Relaxed structures from a DFT study of one CO molecule in organosilicate glass (SiCOH) with two methyl groups to three Si (modelled as Si27C18O45H54)

They can include metastable forms, forms that only their symmetry keeps from distorting, and reference structures, such as a clean host or a free molecule. Many lattices were held, and may come from another functional. Learned potentials proposed many of the starting structures, and made any amorphous part.

A cell of the film (18 C, 54 H, 45 O and 27 Si atoms), relaxed in r2SCAN+rVV10:
144
Lattice="12.0142 -0.9735 0.2358 -0.9962 12.2226 0.3549 0.2379 0.334 12.0871" pbc="T T T"
H 6.141 2.802 0.33
O 0.547 6.112 0.342
H 3.563 1.649 0.579
Si 2.035 5.521 0.574
H 7.821 2.517 0.816
O 4.135 8.771 0.947
Si 11.224 5.448 1.448
H 10.032 9.71 1.431
H 9.232 11.278 1.596
O 7.966 6.019 1.817
H -0.396 8.749 1.973
C 9.768 10.5 2.143
O 10.772 4.096 2.233
O 2.311 5.37 2.155
H 11.398 1.044 2.392
O 5.785 7.344 2.424
C -0.538 7.769 2.44
Si 4.646 8.491 2.442
H 10.692 10.945 2.523
H 9.676 1.365 2.585
Si 7.289 7.007 2.888
H 1.602 9.786 2.949
O 8.133 8.368 3.036
C 10.646 1.427 3.088
H 0.327 7.565 3.08
O 5.224 9.87 3.057
H 10.603 6.857 3.334
H 3.367 2.753 3.37
H 7.362 3.683 3.387
O 3.434 7.977 3.377
H 0.69 11.224 3.437
Si 8.755 9.794 3.505
Si 11.023 3.166 3.551
H 7.637 1.96 3.712
Si 2.075 4.838 3.672
C 1.498 10.547 3.727
H 2.428 11.125 3.747
O 0.555 4.293 3.799
H 5.767 0.317 3.893
H 10.616 0.77 3.963
H 4.346 4.102 3.971
O 7.52 10.77 3.954
H 1.076 2.011 4.096
C 3.375 3.6 4.062
C 7.388 2.921 4.172
O 7.265 6.204 4.283
Si 5.987 10.418 4.391
H 0.61 0.356 4.52
H 6.383 2.835 4.598
C 6.083 -0.349 4.701
O 2.231 6.093 4.705
H 2.259 0.913 4.838
C 1.21 1.219 4.831
O 10.073 3.662 4.771
O 9.68 9.54 4.817
Si 3.089 7.444 4.869
H 3.283 3.223 5.084
H 6.691 0.228 5.401
O -0.298 9.057 5.404
Si 1.168 9.76 5.362
Si 8.627 3.363 5.464
O 6.053 9.216 5.497
O 2.251 8.578 5.647
H 4.189 11.536 5.589
O 9.332 7.052 5.699
O 4.438 7.161 5.726
Si 7.94 6.24 5.755
Si 10.16 8.426 5.885
O 8.188 4.732 6.249
Si 0.629 1.704 6.505
Si 5.626 7.993 6.46
H 7.785 11.251 6.533
O 8.729 2.178 6.56
O 1.281 10.843 6.557
O 11.041 0.959 6.688
H 5.007 4.85 6.746
O 6.887 7.002 6.72
O 1.345 3.066 7.054
H 5.729 3.307 7.219
H 1.214 6.187 7.287
Si 9.559 1.023 7.353
O 9.956 9.028 7.365
O 0.964 0.494 7.546
H 4.004 3.596 7.487
C 4.992 4.065 7.507
C 7.732 11.616 7.563
H 2.869 5.752 7.718
O 5.176 8.515 7.921
H 6.682 11.645 7.872
Si 0.875 11.375 8.047
H 3.991 0.28 8.052
C 1.831 5.716 8.059
H 8.255 10.881 8.182
H 11.129 6.348 8.271
Si 1.228 4.009 8.385
O -0.027 10.249 8.805
O 9.668 1.422 8.926
Si 10.495 8.638 8.863
H 1.747 6.321 8.971
H 9.531 6.388 9.016
C 2.427 11.74 8.955
O 11.687 3.125 9.07
C 10.54 6.813 9.07
H 3.061 10.853 9.059
Si 5.439 4.682 9.191
O 5.352 6.299 9.332
Si 5.552 7.892 9.384
O 6.941 4.158 9.511
O 2.07 3.267 9.572
O 7.078 8.276 9.748
Si 10.445 2.483 9.888
O 9.482 9.37 9.902
H 2.211 12.139 9.948
H 10.979 6.506 10.025
O 9.432 3.695 10.249
O 4.468 4.069 10.344
O 4.558 8.582 10.454
H 7.129 11.294 10.544
H 1.486 9.094 10.612
Si 8.116 9.063 10.726
Si 3.067 3.43 10.842
Si 7.949 4.066 10.775
H 4.058 1.189 11.111
H 11.633 0.763 11.181
C 11.017 1.637 11.42
O 7.997 5.566 11.401
C 7.394 10.624 11.368
C 2.025 9.385 11.519
H 2.218 10.46 11.47
H 7.315 1.843 11.645
C 3.362 1.814 11.676
H 2.429 1.258 11.815
Si 3.593 8.463 11.751
O 2.385 4.428 11.933
H 10.162 1.301 12.015
H 11.609 2.322 12.037
C 7.373 2.861 12.048
O 3.347 6.879 12.031
O 8.514 8.079 11.965
H 6.493 10.428 11.959
H 8.116 11.149 12
O 10.345 6.197 12.433
Si 8.77 6.547 12.398
H 1.364 9.205 12.373

A cell of the film with one added CO (19 C, 54 H, 46 O and 27 Si atoms), relaxed in r2SCAN+rVV10:
146
Lattice="12.579 0.0609 0.2249 0.062 11.8359 0.0011 0.2299 -0.0009 12.4264" pbc="T T T"
O 0.983 9.751 0.111
H 7.366 8.198 0.347
Si 2.503 9.222 0.323
O 8.211 11.189 0.288
O 11.958 0.127 0.422
H 2.984 4.239 0.384
C 6.511 8.877 0.437
Si 4.374 11.737 0.504
H 9.06 5.964 0.685
O 3.427 10.468 0.799
Si 2.2 1.996 1.008
O 3.643 1.258 1.075
H 5.762 8.399 1.077
C 10.881 9.43 1.101
Si 12.338 10.534 1.115
H 11.619 3.027 1.207
C 2.399 3.806 1.2
H 1.422 4.299 1.229
H 6.036 6.115 1.151
Si 7.042 10.481 1.173
O 5.789 11.523 1.249
H 10.693 6.252 1.308
H 2.108 6.975 1.255
H 5.573 4.415 1.356
H 9.986 9.957 1.438
H 9.93 4.671 1.524
C 9.743 5.748 1.514
C 2.545 7.913 1.617
H 4.41 5.699 1.709
C 5.463 5.422 1.775
H 11.047 8.565 1.75
H 3.565 7.708 1.955
H 2.912 4.015 2.142
O 1.225 1.444 2.172
O 0.232 10.83 2.423
H 9.017 1.884 2.502
H 1.977 8.237 2.495
O 7.632 10.269 2.671
O 8.526 7.808 3.048
Si 0.439 0.422 3.133
Si 9.014 6.262 3.12
O 7.73 5.306 3.456
Si 6.099 5.426 3.498
C 8.841 1.72 3.572
H 8.44 0.709 3.681
O 11.622 1.186 3.761
Si 8.221 9.239 3.778
H 10.533 10.084 3.824
H 8.077 2.435 3.893
H 2.859 5.391 3.869
O 3.967 9.612 4.043
C 4.288 10.702 4.064
H 1.107 5.388 4.169
O 5.491 4.168 4.324
O 10.096 6.089 4.337
O 5.708 6.795 4.308
O 1.356 0.151 4.439
Si 10.408 1.975 4.489
O 10.788 3.565 4.549
C 2.091 5.423 4.647
C 9.75 9.882 4.561
O 7.057 8.99 4.903
H 9.576 10.794 5.138
H 5.08 1.297 5.222
O 1.987 2.6 5.182
H 2.19 6.389 5.154
H 10.13 9.116 5.247
Si 10.356 4.886 5.39
Si 6.403 7.639 5.508
Si 1.611 1.118 5.709
H 6.748 1.697 5.66
C 5.698 1.858 5.928
Si 5.34 3.65 5.872
Si 2.306 4.058 5.86
O 10.323 1.463 6.042
O 7.588 6.765 6.19
O 9.015 4.571 6.251
O 3.838 4.021 6.416
O 11.563 5.306 6.394
H 7.371 11.08 6.437
O 2.795 0.544 6.637
O 0.268 1.127 6.59
O 5.302 7.979 6.63
O 6.404 4.468 6.8
H 5.545 1.439 6.925
H 12.654 7.942 6.884
H 11.63 9.383 6.851
Si 7.763 5.337 6.966
O 1.259 4.237 7.108
O 4.089 10.187 7.239
Si 11.366 1.595 7.277
H 8.752 10.36 7.28
C 7.981 11.135 7.345
H 8.422 0.269 7.362
C 12.065 8.621 7.508
Si 12.254 4.525 7.663
Si 2.932 11.197 7.737
O 11.445 3.113 7.827
O 1.523 10.426 7.792
H 11.242 8.048 7.947
Si 4.863 8.912 7.865
O 10.86 0.571 8.414
Si 0.495 9.423 8.551
O 6.14 9.444 8.708
C 8.091 5.63 8.751
O 3.89 8.069 8.826
Si 6.938 10.87 8.822
H 4.164 2.875 8.852
H 8.896 6.362 8.879
O 5.816 0.268 8.964
C 12.086 5.431 9.247
H 7.197 6.033 9.239
H 12.591 6.399 9.245
O 3.282 11.782 9.203
H 8.378 4.708 9.266
H 2.494 5.456 9.471
H 11.032 5.582 9.499
O 1.337 8.392 9.485
O 12.092 10.378 9.719
Si 11.43 11.843 9.847
Si 4.521 0.678 9.865
C 4.29 2.5 9.875
H 12.535 4.822 10.038
Si 2.786 7.843 9.995
H 7.935 2.071 10.107
O 7.809 10.796 10.192
H 5.143 3.022 10.322
O 12.445 1.077 10.429
H 3.385 2.76 10.433
C 2.704 6.045 10.37
H 3.669 5.712 10.768
O 10.175 11.738 10.841
C 7.922 1.685 11.133
H 1.934 5.82 11.116
Si 8.602 11.784 11.213
O 4.774 0.053 11.34
O 3.258 8.682 11.308
H 6.896 1.747 11.508
H 8.537 2.344 11.754
H 6.308 9.014 11.867
Si 12.691 1.416 12.003
O 1.709 1.614 12.01
H 12.009 3.802 12.046
H 10.651 2.716 12.368
H 10.924 9.071 12.509
C 11.717 2.878 12.555

A cell of the film with one added CO (19 C, 54 H, 46 O and 27 Si atoms), relaxed in r2SCAN+rVV10:
146
Lattice="12.579 0.0609 0.2249 0.062 11.8359 0.0011 0.2299 -0.0009 12.4264" pbc="T T T"
O 0.97 9.807 0.094
Si 2.47 9.232 0.327
O 8.203 11.148 0.314
H 2.954 4.217 0.38
H 7.317 8.171 0.377
O 11.904 0.146 0.462
C 6.47 8.859 0.472
Si 4.363 11.728 0.517
H 9.036 5.952 0.69
O 3.425 10.451 0.808
Si 2.18 1.975 1.024
O 3.626 1.243 1.095
H 5.721 8.393 1.121
C 10.882 9.406 1.102
Si 12.313 10.543 1.124
H 11.571 3.03 1.175
C 2.371 3.786 1.199
H 1.392 4.276 1.225
H 5.986 6.121 1.168
Si 7.02 10.46 1.197
H 10.668 6.223 1.319
H 1.98 7.01 1.278
O 5.78 11.519 1.262
H 5.518 4.423 1.364
H 9.976 9.904 1.449
H 9.889 4.649 1.528
C 9.713 5.728 1.521
C 2.46 7.93 1.629
H 4.364 5.709 1.737
H 11.074 8.537 1.739
C 5.417 5.427 1.792
H 3.471 7.683 1.963
H 2.883 4.005 2.14
O 1.21 1.431 2.196
O 0.213 10.817 2.435
H 8.994 1.86 2.517
H 1.912 8.286 2.509
O 7.6 10.253 2.7
Si 0.416 0.408 3.15
Si 8.983 6.244 3.126
O 8.502 7.792 3.054
O 7.696 5.293 3.458
Si 6.065 5.416 3.51
C 8.817 1.707 3.588
H 8.411 0.698 3.706
O 11.597 1.168 3.773
Si 8.203 9.218 3.796
H 10.517 10.06 3.829
H 8.057 2.429 3.904
H 2.836 5.36 3.869
O 4.043 9.635 3.969
C 4.311 10.736 4.054
H 1.086 5.384 4.179
O 5.458 4.152 4.329
O 10.063 6.071 4.344
O 5.683 6.779 4.333
O 1.325 0.132 4.461
Si 10.386 1.961 4.502
O 10.77 3.551 4.556
C 9.738 9.859 4.569
C 2.073 5.407 4.651
O 7.051 8.964 4.931
H 9.568 10.771 5.148
H 5.037 1.274 5.217
O 1.944 2.586 5.196
H 2.189 6.374 5.154
H 10.119 9.092 5.253
Si 10.329 4.869 5.397
Si 6.384 7.619 5.532
H 6.711 1.667 5.638
Si 1.581 1.103 5.728
C 5.665 1.831 5.918
Si 5.31 3.623 5.873
Si 2.278 4.044 5.868
O 10.303 1.454 6.057
O 7.559 6.736 6.219
O 8.989 4.543 6.256
O 3.81 3.994 6.423
O 11.533 5.295 6.402
H 7.372 11.063 6.46
O 2.775 0.538 6.649
O 0.244 1.106 6.619
O 5.282 7.971 6.649
O 6.378 4.433 6.804
H 11.686 9.352 6.795
H 5.521 1.409 6.915
H 12.705 7.91 6.879
Si 7.736 5.3 6.979
O 1.234 4.236 7.117
O 4.078 10.186 7.247
Si 11.341 1.586 7.295
H 8.751 10.35 7.313
H 8.414 0.259 7.388
C 7.977 11.123 7.371
C 12.093 8.595 7.475
Si 12.229 4.521 7.672
O 11.426 3.106 7.84
O 1.516 10.418 7.815
Si 2.921 11.194 7.751
H 11.254 8.025 7.885
Si 4.845 8.91 7.879
O 10.825 0.571 8.436
Si 0.482 9.403 8.546
O 6.121 9.44 8.724
C 8.063 5.571 8.768
O 3.866 8.072 8.839
Si 6.925 10.862 8.843
H 4.165 2.879 8.873
H 8.858 6.311 8.908
O 5.81 0.267 8.978
H 12.565 6.4 9.247
O 3.276 11.783 9.214
H 8.363 4.644 9.267
C 12.061 5.432 9.253
H 7.164 5.952 9.263
H 2.477 5.447 9.473
H 11.008 5.582 9.508
O 1.312 8.377 9.496
O 12.048 10.343 9.694
Si 4.514 0.677 9.879
C 4.284 2.499 9.894
Si 11.405 11.813 9.853
H 12.513 4.826 10.045
Si 2.763 7.833 10.005
H 7.957 2.069 10.169
O 7.784 10.782 10.22
H 5.133 3.019 10.349
O 12.438 1.024 10.443
H 3.375 2.756 10.447
C 2.687 6.034 10.374
H 3.653 5.7 10.769
O 10.16 11.702 10.859
H 1.919 5.806 11.12
C 7.921 1.662 11.185
Si 8.59 11.756 11.243
O 3.228 8.669 11.322
O 4.763 0.05 11.354
H 6.889 1.722 11.542
H 8.528 2.303 11.833
H 6.258 8.996 11.905
Si 12.67 1.4 12.01
O 1.69 1.573 12.03
H 12.084 3.809 12.035
H 10.663 2.785 12.267
C 11.723 2.896 12.516
H 10.93 9.056 12.506

A cell of the film with one added CO (19 C, 54 H, 46 O and 27 Si atoms), relaxed in r2SCAN+rVV10:
146
Lattice="12.579 0.0609 0.2249 0.062 11.8359 0.0011 0.2299 -0.0009 12.4264" pbc="T T T"
O 0.99 9.886 0.116
H 2.921 4.197 0.323
H 7.334 8.192 0.412
Si 2.481 9.287 0.357
O 8.244 11.157 0.357
O 11.885 0.187 0.545
C 6.498 8.895 0.483
Si 4.421 11.772 0.544
H 8.96 5.882 0.696
O 3.475 10.493 0.783
Si 2.202 1.961 1.05
H 11.502 3.06 0.978
O 3.668 1.271 1.142
H 5.71 8.44 1.091
C 2.365 3.782 1.168
H 1.383 4.264 1.212
H 5.965 6.244 1.189
C 10.921 9.404 1.152
Si 7.055 10.478 1.239
Si 12.325 10.573 1.176
H 5.488 4.544 1.335
H 10.598 6.19 1.288
O 5.823 11.546 1.311
H 1.98 7.109 1.421
H 9.848 4.606 1.544
C 9.656 5.683 1.519
H 10.008 9.876 1.518
H 4.332 5.823 1.724
C 2.464 8.046 1.719
C 5.384 5.537 1.788
H 11.141 8.531 1.777
H 2.905 4.029 2.086
H 3.476 7.813 2.063
O 1.251 1.435 2.247
H 9.04 1.811 2.536
O 0.237 10.828 2.487
H 1.919 8.452 2.578
O 7.633 10.255 2.742
O 8.495 7.784 3.042
Si 8.945 6.228 3.123
Si 0.447 0.419 3.2
O 7.641 5.305 3.476
Si 6.012 5.457 3.512
C 8.849 1.697 3.61
H 8.434 0.695 3.756
O 11.629 1.182 3.824
H 2.748 5.294 3.797
Si 8.227 9.197 3.821
H 8.091 2.435 3.892
H 10.57 9.972 3.882
H 1.023 5.441 4.197
O 5.365 4.168 4.258
O 10.023 6.061 4.343
O 5.651 6.788 4.397
O 1.339 0.138 4.523
Si 10.408 1.97 4.535
O 10.786 3.562 4.573
C 2.034 5.415 4.616
C 9.766 9.815 4.607
O 7.092 8.93 4.968
H 4.886 1.258 5.087
H 2.239 6.386 5.08
H 9.603 10.751 5.148
O 1.837 2.615 5.226
H 10.108 9.066 5.332
H 6.585 1.615 5.435
Si 10.303 4.871 5.404
Si 6.384 7.615 5.589
Si 1.553 1.125 5.786
C 5.556 1.788 5.769
Si 5.236 3.591 5.787
Si 2.223 4.075 5.859
O 10.308 1.485 6.096
O 8.962 4.51 6.244
O 7.515 6.691 6.297
O 3.763 3.988 6.385
O 11.482 5.331 6.422
H 12.126 9.268 6.501
H 7.388 11.075 6.481
H 0.575 7.808 6.593
O 2.779 0.633 6.707
O 0.223 1.08 6.69
O 6.34 4.346 6.713
O 5.295 8.034 6.694
H 5.451 1.346 6.763
Si 7.682 5.212 6.973
O 1.213 4.324 7.124
Si 11.331 1.617 7.346
C 12.418 8.543 7.269
O 4.135 10.289 7.277
H 8.806 10.445 7.334
H 8.401 0.344 7.356
C 8.005 11.188 7.379
H 11.537 7.95 7.524
Si 12.206 4.578 7.687
Si 2.979 11.289 7.803
O 11.441 3.144 7.867
Si 4.877 8.999 7.912
O 1.591 10.495 7.896
O 10.785 0.65 8.514
Si 0.553 9.394 8.469
C 7.942 5.321 8.788
O 6.158 9.519 8.757
H 4.284 2.99 8.935
O 3.885 8.181 8.876
Si 6.968 10.94 8.864
O 5.875 0.363 8.999
H 8.901 5.782 9.028
O 9.404 8.376 9.087
H 7.923 4.321 9.233
H 12.509 6.485 9.233
O 3.287 0.05 9.256
C 12.039 5.5 9.262
H 7.151 5.917 9.256
H 2.506 5.502 9.404
H 10.99 5.617 9.546
O 1.322 8.405 9.51
O 11.963 10.255 9.495
Si 11.424 11.737 9.834
Si 4.592 0.77 9.92
C 4.368 2.593 9.954
Si 2.776 7.871 10.019
H 12.531 4.925 10.052
H 8.272 2.123 10.241
C 9.468 8.319 10.22
O 7.814 10.848 10.249
C 2.728 6.058 10.321
H 5.203 3.102 10.446
O 12.545 0.824 10.457
H 3.443 2.845 10.482
H 3.702 5.719 10.691
O 10.232 11.589 10.901
H 1.973 5.8 11.071
C 8.103 1.694 11.235
Si 8.669 11.758 11.29
O 4.857 0.137 11.39
O 3.213 8.658 11.372
H 7.042 1.799 11.48
H 10.801 2.89 11.904
H 12.331 3.77 11.9
H 6.33 9.055 11.9
Si 12.719 1.336 11.994
H 8.667 2.283 11.966
O 1.733 1.494 12.066
C 11.811 2.905 12.322
H 10.959 9.061 12.557

A cell of the film with one added CO (19 C, 54 H, 46 O and 27 Si atoms), relaxed in r2SCAN+rVV10:
146
Lattice="12.579 0.0609 0.2249 0.062 11.8359 0.0011 0.2299 -0.0009 12.4264" pbc="T T T"
C 6.644 8.903 0.223
O 12.383 11.746 0.227
H 10.327 2.206 0.299
C 11.351 2.594 0.328
O 8.071 11.38 0.267
Si 2.549 9.184 0.403
O 0.93 9.307 0.385
Si 4.295 11.796 0.432
H 2.892 4.362 0.53
O 3.15 10.679 0.61
H 9.111 5.876 0.727
H 5.992 8.262 0.823
O 3.665 1.368 0.999
Si 2.196 2.066 1.001
C 10.737 9.572 0.996
Si 12.363 10.398 1.116
Si 6.98 10.49 1.095
H 6.086 6.08 1.15
O 5.624 11.385 1.25
C 2.355 3.858 1.339
H 9.934 10.259 1.271
H 11.606 2.789 1.375
H 1.369 4.323 1.443
H 5.601 4.389 1.357
H 10.719 6.239 1.381
H 10.009 4.635 1.618
C 9.784 5.705 1.575
H 10.677 8.684 1.629
H 4.443 5.688 1.674
H 2.598 7.125 1.747
C 5.49 5.399 1.766
C 3.059 8.117 1.811
H 4.142 7.991 1.879
O 1.242 1.372 2.109
H 2.906 4.012 2.271
O 0.14 10.819 2.423
H 9.003 1.972 2.507
O 7.568 10.218 2.586
H 2.728 8.579 2.748
O 8.515 7.782 3.033
Si 0.422 0.408 3.102
Si 9.009 6.239 3.152
O 12.467 7.66 3.2
O 7.72 5.288 3.487
Si 6.088 5.408 3.502
H 8.462 0.719 3.623
C 8.842 1.742 3.567
O 11.635 1.233 3.731
Si 8.171 9.225 3.721
H 10.453 10.146 3.737
H 8.069 2.425 3.934
H 2.88 5.435 3.96
C 0.146 8.09 3.968
H 1.116 5.302 4.145
O 5.461 4.148 4.312
O 5.677 6.77 4.317
O 1.334 0.133 4.411
O 10.065 6.093 4.396
Si 10.411 1.98 4.487
C 9.685 9.927 4.485
O 10.778 3.571 4.588
C 2.063 5.393 4.685
O 7.024 8.967 4.865
H 9.487 10.841 5.05
H 5.048 1.286 5.164
O 1.949 2.568 5.191
H 2.058 6.347 5.225
H 10.099 9.189 5.184
Si 10.345 4.886 5.439
Si 6.384 7.624 5.506
H 6.723 1.655 5.605
Si 1.583 1.076 5.7
C 5.677 1.823 5.881
Si 5.323 3.618 5.858
Si 2.286 4.016 5.881
O 10.322 1.423 6.026
O 7.568 6.744 6.182
O 9.012 4.562 6.309
O 3.824 3.971 6.419
O 11.563 5.301 6.432
H 7.359 11.035 6.394
O 2.777 0.503 6.616
O 0.249 1.067 6.596
O 5.304 7.963 6.651
O 6.391 4.433 6.783
H 5.521 1.381 6.867
Si 7.733 5.325 6.978
H 11.54 9.335 6.983
O 1.25 4.195 7.138
H 12.53 7.877 7.05
O 4.077 10.158 7.238
H 8.753 10.347 7.242
H 8.411 0.256 7.283
Si 11.349 1.555 7.275
C 7.977 11.118 7.293
Si 12.245 4.489 7.69
C 11.987 8.601 7.664
Si 2.919 11.168 7.729
O 11.429 3.077 7.808
O 1.511 10.396 7.802
Si 4.866 8.905 7.884
H 11.174 8.076 8.176
O 10.83 0.552 8.429
Si 0.489 9.435 8.622
O 6.15 9.457 8.708
H 4.094 2.867 8.754
C 8.01 5.64 8.768
Si 6.947 10.887 8.785
O 5.817 0.281 8.899
H 8.824 6.358 8.909
O 3.908 8.082 8.88
H 7.109 6.068 9.222
O 3.286 11.773 9.187
H 8.263 4.721 9.306
C 12.067 5.362 9.291
H 12.577 6.328 9.315
H 2.475 5.457 9.44
H 11.01 5.517 9.529
O 1.354 8.421 9.554
Si 4.53 0.703 9.806
C 4.272 2.52 9.777
O 12.131 10.437 9.791
H 8.001 2.087 9.899
Si 11.425 11.885 9.88
Si 2.794 7.829 10.039
H 12.499 4.734 10.078
O 7.833 10.857 10.148
H 5.136 3.066 10.171
O 12.411 1.177 10.415
H 3.39 2.78 10.37
C 2.694 6.02 10.353
H 3.657 5.665 10.738
O 10.181 11.772 10.899
C 7.971 1.79 10.954
H 1.924 5.785 11.095
Si 8.521 0.042 11.169
O 4.83 0.124 11.294
H 6.947 1.924 11.315
O 3.268 8.604 11.391
H 8.615 2.475 11.515
H 6.396 9.066 11.678
Si 12.741 1.373 12.001
O 1.706 1.808 11.972
H 11.596 3.546 12.215
H 10.8 9.268 12.382
H 7.811 8.361 12.477

A cell of the film with one added CO (19 C, 54 H, 46 O and 27 Si atoms), relaxed in r2SCAN+rVV10:
146
Lattice="12.579 0.0609 0.2249 0.062 11.8359 0.0011 0.2299 -0.0009 12.4264" pbc="T T T"
O 1.036 9.882 0.055
Si 2.507 9.251 0.34
H 2.996 4.193 0.387
H 7.358 8.216 0.387
C 6.529 8.929 0.447
O 8.277 11.189 0.413
O 11.918 0.171 0.499
H 8.793 5.89 0.606
Si 4.42 11.755 0.551
O 3.521 10.438 0.768
H 5.712 8.466 1.008
Si 2.2 1.967 1.065
H 11.574 3.075 1.104
H 10.472 6.211 1.07
C 10.968 9.382 1.081
Si 12.37 10.558 1.119
O 3.637 1.222 1.179
C 2.413 3.779 1.215
H 1.442 4.285 1.246
H 5.855 6.385 1.342
Si 7.068 10.49 1.26
O 5.831 11.555 1.31
H 9.758 4.617 1.366
H 5.487 4.659 1.366
C 9.556 5.692 1.368
H 1.964 7.091 1.418
H 10.047 9.845 1.437
C 2.441 8.031 1.717
H 11.187 8.508 1.704
C 5.34 5.603 1.904
H 4.273 5.828 1.896
H 2.938 3.998 2.147
H 3.443 7.801 2.091
O 1.203 1.454 2.232
O 0.298 10.795 2.428
H 9.013 1.746 2.503
H 1.874 8.451 2.555
O 7.593 10.226 2.777
Si 8.962 6.219 3.024
O 8.538 7.784 2.991
Si 0.454 0.38 3.169
O 7.672 5.313 3.452
C 8.835 1.661 3.582
Si 6.048 5.441 3.585
H 8.402 0.672 3.758
O 11.6 1.055 3.801
H 2.903 5.34 3.839
Si 8.263 9.168 3.815
H 10.543 10.123 3.785
H 8.097 2.421 3.861
H 1.156 5.412 4.152
O 10.111 6.008 4.172
O 5.459 4.11 4.305
O 10.856 3.493 4.445
O 1.37 0.127 4.481
Si 10.411 1.916 4.482
C 9.815 9.823 4.543
C 2.145 5.41 4.622
O 5.719 6.719 4.553
O 7.208 8.842 5.02
H 4.949 1.221 5.122
H 2.286 6.375 5.122
O 1.941 2.596 5.187
Si 10.371 4.822 5.244
H 10.271 9.033 5.152
H 9.626 10.68 5.197
H 6.645 1.554 5.512
Si 1.591 1.117 5.742
Si 6.488 7.567 5.706
C 5.611 1.738 5.823
Si 5.314 3.545 5.836
Si 2.307 4.05 5.847
O 9.005 4.462 6.038
O 10.305 1.489 6.061
O 11.538 5.286 6.276
O 3.835 3.96 6.417
O 7.601 6.641 6.446
H 7.366 10.979 6.55
O 0.239 1.119 6.613
H 0.342 7.931 6.627
O 2.782 0.594 6.689
H 11.901 9.423 6.677
H 5.477 1.295 6.812
O 6.433 4.287 6.762
O 5.416 8.059 6.794
Si 7.82 5.103 6.96
O 1.245 4.288 7.074
Si 11.347 1.63 7.295
O 4.08 10.232 7.303
H 8.461 0.182 7.402
C 12.241 8.662 7.389
H 8.724 10.26 7.427
C 7.984 11.068 7.449
Si 12.232 4.579 7.586
H 11.369 8.079 7.7
O 11.446 3.161 7.811
Si 2.956 11.274 7.815
O 1.539 10.535 7.947
Si 4.857 8.982 7.982
O 10.823 0.66 8.469
Si 0.49 9.462 8.559
C 8.347 4.976 8.725
H 9.17 4.258 8.808
O 3.825 8.112 8.861
O 6.042 9.575 8.914
Si 6.938 10.945 8.947
O 5.896 0.416 9.032
H 4.274 3.024 8.956
C 12.026 5.572 9.112
H 8.682 5.936 9.127
H 12.64 6.473 9.117
O 3.3 0.064 9.246
H 7.528 4.614 9.35
H 10.982 5.862 9.258
H 2.381 5.479 9.387
O 1.281 8.44 9.547
O 11.957 10.344 9.646
Si 4.586 0.799 9.928
Si 11.405 11.845 9.862
C 4.339 2.618 9.972
H 12.324 4.96 9.969
Si 2.721 7.838 10.02
C 6.162 6.686 10.099
C 2.566 6.029 10.316
O 7.803 10.88 10.32
H 8.015 2.182 10.351
O 12.51 0.975 10.453
H 3.399 2.853 10.481
H 5.157 3.13 10.491
H 3.481 5.634 10.763
O 10.187 11.786 10.905
H 1.74 5.82 11.005
O 5.981 6.171 11.098
Si 8.632 11.83 11.348
O 4.833 0.159 11.399
C 7.967 1.738 11.351
O 3.236 8.588 11.368
H 6.932 1.788 11.7
H 6.403 9.127 11.857
Si 12.718 1.391 12.014
H 8.57 2.352 12.028
H 12.229 3.811 11.976
O 1.736 1.547 12.064
H 10.748 2.856 12.121
C 11.792 2.923 12.444
H 11.027 9.045 12.479
